Relaxed structures: Hg0.4375Zn0.4375Cd0.125Te/Hg0.375Cd0.625S0.3125Te0.6875 on CdTe(110)

Each layer is strained to the substrate's lattice, and an alloy is one quasirandom cell.

Bulk Hg0.4375Zn0.4375Cd0.125Te, strained in its (110) plane (2 Cd, 7 Hg, 16 Te and 7 Zn atoms), relaxed in r2SCAN+rVV10:
32
Lattice="9.232 0 0 0 13.056 0 0 0 8.7403" pbc="T T T"
Te 2.297 4.925 1.089
Cd 4.664 6.515 1.102
Hg 9.162 6.521 1.106
Te 6.797 11.338 1.094
Te 2.421 11.546 1.117
Zn 4.668 12.992 1.121
Hg 9.159 12.983 1.128
Te 6.914 4.769 1.193
Te 4.742 1.538 3.28
Hg 2.355 3.161 3.324
Zn 6.893 3.18 3.324
Te 9.121 8.354 3.279
Cd 2.349 9.787 3.323
Zn 6.892 9.841 3.32
Te 9.117 1.662 3.392
Te 4.734 8.224 3.371
Te 6.804 4.9 5.366
Zn 4.679 6.556 5.442
Te 2.295 11.672 5.429
Zn 4.656 13.005 5.437
Zn 9.167 13.017 5.439
Te 2.432 5.062 5.462
Hg 9.179 6.51 5.451
Te 6.914 11.461 5.464
Te 9.228 1.558 7.546
Te 4.744 8.196 7.548
Te 4.632 1.432 7.65
Hg 2.359 3.166 7.596
Hg 6.885 3.163 7.604
Te 9.127 8.328 7.647
Hg 2.357 9.819 7.597
Zn 6.895 9.827 7.608

A superlattice of the two layers (24 Cd, 26 Hg, 10 S, 54 Te and 14 Zn atoms), relaxed in r2SCAN:
128
Lattice="9.232 0 0 0 13.056 0 0 0 34.8517" pbc="T T T"
Cd 4.644 6.667 0.945
Te 2.447 11.563 1.049
Te 2.345 4.972 1.096
Hg 9.18 6.491 1.083
Zn 4.644 0.023 1.21
Te 6.87 4.838 1.167
Te 6.778 11.443 1.243
Hg 9.182 13.015 1.166
Te 9.112 8.383 3.245
Te 4.738 1.609 3.347
Zn 6.886 3.267 3.321
Te 4.73 8.262 3.322
Cd 2.338 9.832 3.285
Te 9.116 1.732 3.405
Hg 2.362 3.217 3.355
Zn 6.889 9.88 3.387
Te 6.804 4.961 5.374
Zn 4.673 6.61 5.416
Hg 9.177 6.576 5.436
Te 2.287 11.71 5.406
Zn 9.16 0.025 5.455
Te 2.423 5.122 5.483
Te 6.915 11.512 5.509
Zn 4.647 13.039 5.471
Te 4.738 8.245 7.534
Te 0.001 1.61 7.566
Hg 2.358 3.236 7.628
Hg 6.889 3.209 7.603
Hg 2.347 9.861 7.578
Zn 6.893 9.875 7.632
Te 4.622 1.489 7.659
Te 9.118 8.372 7.651
Te 6.787 11.389 9.843
Zn 4.649 13.035 9.848
Te 6.904 4.832 9.925
Te 2.294 4.979 9.876
Cd 4.651 6.584 9.852
Hg 9.159 6.578 9.859
Te 2.415 11.578 9.851
Hg 9.159 13.013 9.879
Te 4.735 1.583 11.99
Zn 6.888 3.225 12.039
Te 9.114 8.413 12.039
Te 9.111 1.704 12.139
Hg 2.352 3.198 12.113
Te 4.725 8.282 12.14
Cd 2.34 9.859 12.089
Zn 6.888 9.902 12.064
Te 6.786 4.933 14.076
Zn 4.646 0.031 14.161
Zn 9.158 0.044 14.217
Te 2.414 5.121 14.232
Hg 9.141 6.528 14.178
Zn 4.677 6.597 14.205
Te 6.908 11.515 14.208
Te 2.29 11.738 14.208
Te 0.005 1.65 16.339
Te 4.593 1.613 16.296
Te 4.713 8.177 16.335
Hg 2.337 9.775 16.265
Zn 6.901 9.775 16.269
Hg 6.901 3.28 16.391
Te 9.139 8.273 16.405
Hg 2.314 3.367 16.452
Te 6.897 11.21 18.47
Cd 4.616 12.896 18.5
Hg 9.189 12.891 18.529
S 2.309 5.028 18.573
Te 6.942 5.005 18.623
Hg 4.485 6.522 18.707
Hg 0.171 6.556 18.681
Te 2.3 11.293 18.666
Hg 2.299 3.341 20.563
Te 4.562 1.599 20.693
Cd 6.938 9.401 20.688
Te 0.052 1.582 20.758
Cd 6.923 3.149 20.757
S 0.046 8.176 20.752
S 4.573 8.184 20.788
Cd 2.3 9.543 20.896
Hg 9.213 6.542 22.812
Te 6.909 11.3 22.82
Te 2.349 5.023 22.856
Te 6.854 5.011 22.885
Cd 4.601 6.763 22.931
S 2.352 11.252 22.892
Cd 0.208 12.739 22.908
Cd 4.436 12.81 22.852
Te 0.057 1.615 25.029
Cd 6.71 9.557 25.045
Cd 2.501 9.713 24.969
Te 4.577 1.598 25.051
Cd 6.924 3.213 25.067
S 4.558 8.144 25.106
Te 0.036 8.238 25.066
Hg 2.325 3.372 25.166
S 2.341 5.029 27.226
Hg 9.204 12.893 27.223
Te 6.943 5.003 27.283
Hg 0.183 6.541 27.311
Hg 4.515 6.522 27.314
Te 2.338 11.298 27.295
Te 6.888 11.259 27.283
Cd 4.627 12.96 27.306
Hg 2.3 3.359 29.232
Te 0.057 1.606 29.447
S 0.064 8.15 29.406
S 4.587 8.174 29.402
Cd 6.963 9.377 29.418
Te 4.57 1.643 29.5
Cd 6.934 3.207 29.48
Cd 2.308 9.534 29.517
Te 2.367 5.022 31.533
Hg 0.023 6.587 31.515
S 2.353 11.224 31.528
Te 6.918 11.286 31.537
Te 6.885 5.039 31.632
Cd 4.617 6.773 31.559
Cd 0.211 12.708 31.556
Cd 4.444 12.763 31.583
Te 0.041 1.549 33.681
Cd 6.925 3.148 33.741
Hg 2.36 3.2 33.736
S 4.6 8.228 33.72
Cd 2.499 9.789 33.685
Te 4.628 1.462 33.842
Te 0.025 8.307 33.758
Cd 6.744 9.687 33.852
